Relaxed structures: Im-3m Ra(110) on P63/mmc Ti2GaN(0001)

3 cells of Ra(110) on 7 of Ti2GaN(0001), with [001] along [1-100]; the film is strained by −0.2% and −5.0% in the plane and +0.9% along its normal. The learned potential PET-MAD placed the film on the substrate, for up to three pairs of terminations. DFT then relaxed up to 6 Å on each side of the interface, with the rest of the substrate held and the rest of the film rigid, and the same atoms of each slab alone.

The interface (Ga14N14Ra12Ti28), relaxed in r2SCAN+rVV10:
68
Lattice="0 5.1841 0 -10.4756 -2.592 0 0 0 38.4" pbc="T T F"
Ti -7.482 -0.867 6.773
Ti -4.489 -0.867 6.773
Ti -8.978 1.725 6.773
Ti -5.985 1.725 6.773
Ti -2.992 1.725 6.773
Ti 0.001 1.725 6.773
Ti -1.496 4.317 6.773
N -8.979 0.001 7.915
N -5.986 0.001 7.915
N -2.992 0.001 7.915
N 0.001 0.001 7.915
N -7.482 2.593 7.915
N -4.489 2.593 7.915
N -1.496 2.593 7.915
Ti -8.977 -1.728 9.06
Ti -10.474 0.864 9.06
Ti -7.481 0.864 9.06
Ti -4.488 0.864 9.06
Ti -1.495 0.864 9.06
Ti -5.985 3.456 9.06
Ti -2.991 3.456 9.06
Ga -7.483 -0.864 11.195
Ga -4.49 -0.864 11.195
Ga -8.979 1.728 11.195
Ga -5.986 1.728 11.195
Ga -2.993 1.728 11.195
Ga 0 1.728 11.195
Ga -1.496 4.32 11.195
Ti -4.507 0.865 13.321
Ti -1.476 0.865 13.323
Ti -2.992 3.447 13.303
Ti -8.979 -1.729 13.379
Ti -10.459 0.858 13.353
Ti -7.479 0.864 13.378
Ti -6 3.45 13.35
N -2.993 -0.007 14.439
N -10.468 -2.584 14.513
N -8.978 -0.003 14.523
N -5.994 0.01 14.512
N -7.485 2.59 14.523
N -4.509 2.583 14.478
N -1.478 2.584 14.478
Ti -4.482 -0.851 15.584
Ti -2.995 1.71 15.56
Ti -1.509 4.332 15.586
Ti -7.468 -0.88 15.696
Ti -8.999 1.713 15.696
Ti -5.982 1.735 15.725
Ti -0.01 1.732 15.728
Ga -3.002 3.435 17.564
Ga -1.66 0.844 17.846
Ga -4.342 0.857 17.842
Ga -8.566 0.245 17.939
Ga -7.921 2.85 17.945
Ga -5.496 3.408 17.995
Ga -0.513 3.376 18.003
Ra -10.016 -2 20.466
Ra -6.493 0.604 20.462
Ra -3.019 3.026 20.747
Ra -10.033 0.522 24.362
Ra -6.53 3.116 24.361
Ra -3.045 0.505 24.506
Ra -10.037 -2.078 28.068
Ra -6.545 0.514 28.068
Ra -3.053 3.106 28.068
Ra -10.036 0.513 31.769
Ra -3.052 0.513 31.769
Ra -6.544 3.105 31.769

The strained slab of Im-3m Ra(110) alone (Ra12), relaxed in r2SCAN+rVV10:
12
Lattice="0 5.1841 0 -10.4756 -2.592 0 0 0 25.6" pbc="T T F"
Ra -9.818 -2.098 7.391
Ra -6.326 0.494 7.39
Ra -2.833 3.086 7.39
Ra -9.915 0.492 10.987
Ra -2.931 0.492 10.987
Ra -6.423 3.084 10.986
Ra -10.109 -2.101 14.69
Ra -6.617 0.491 14.69
Ra -3.126 3.083 14.69
Ra -10.108 0.49 18.391
Ra -3.124 0.49 18.391
Ra -6.616 3.082 18.391
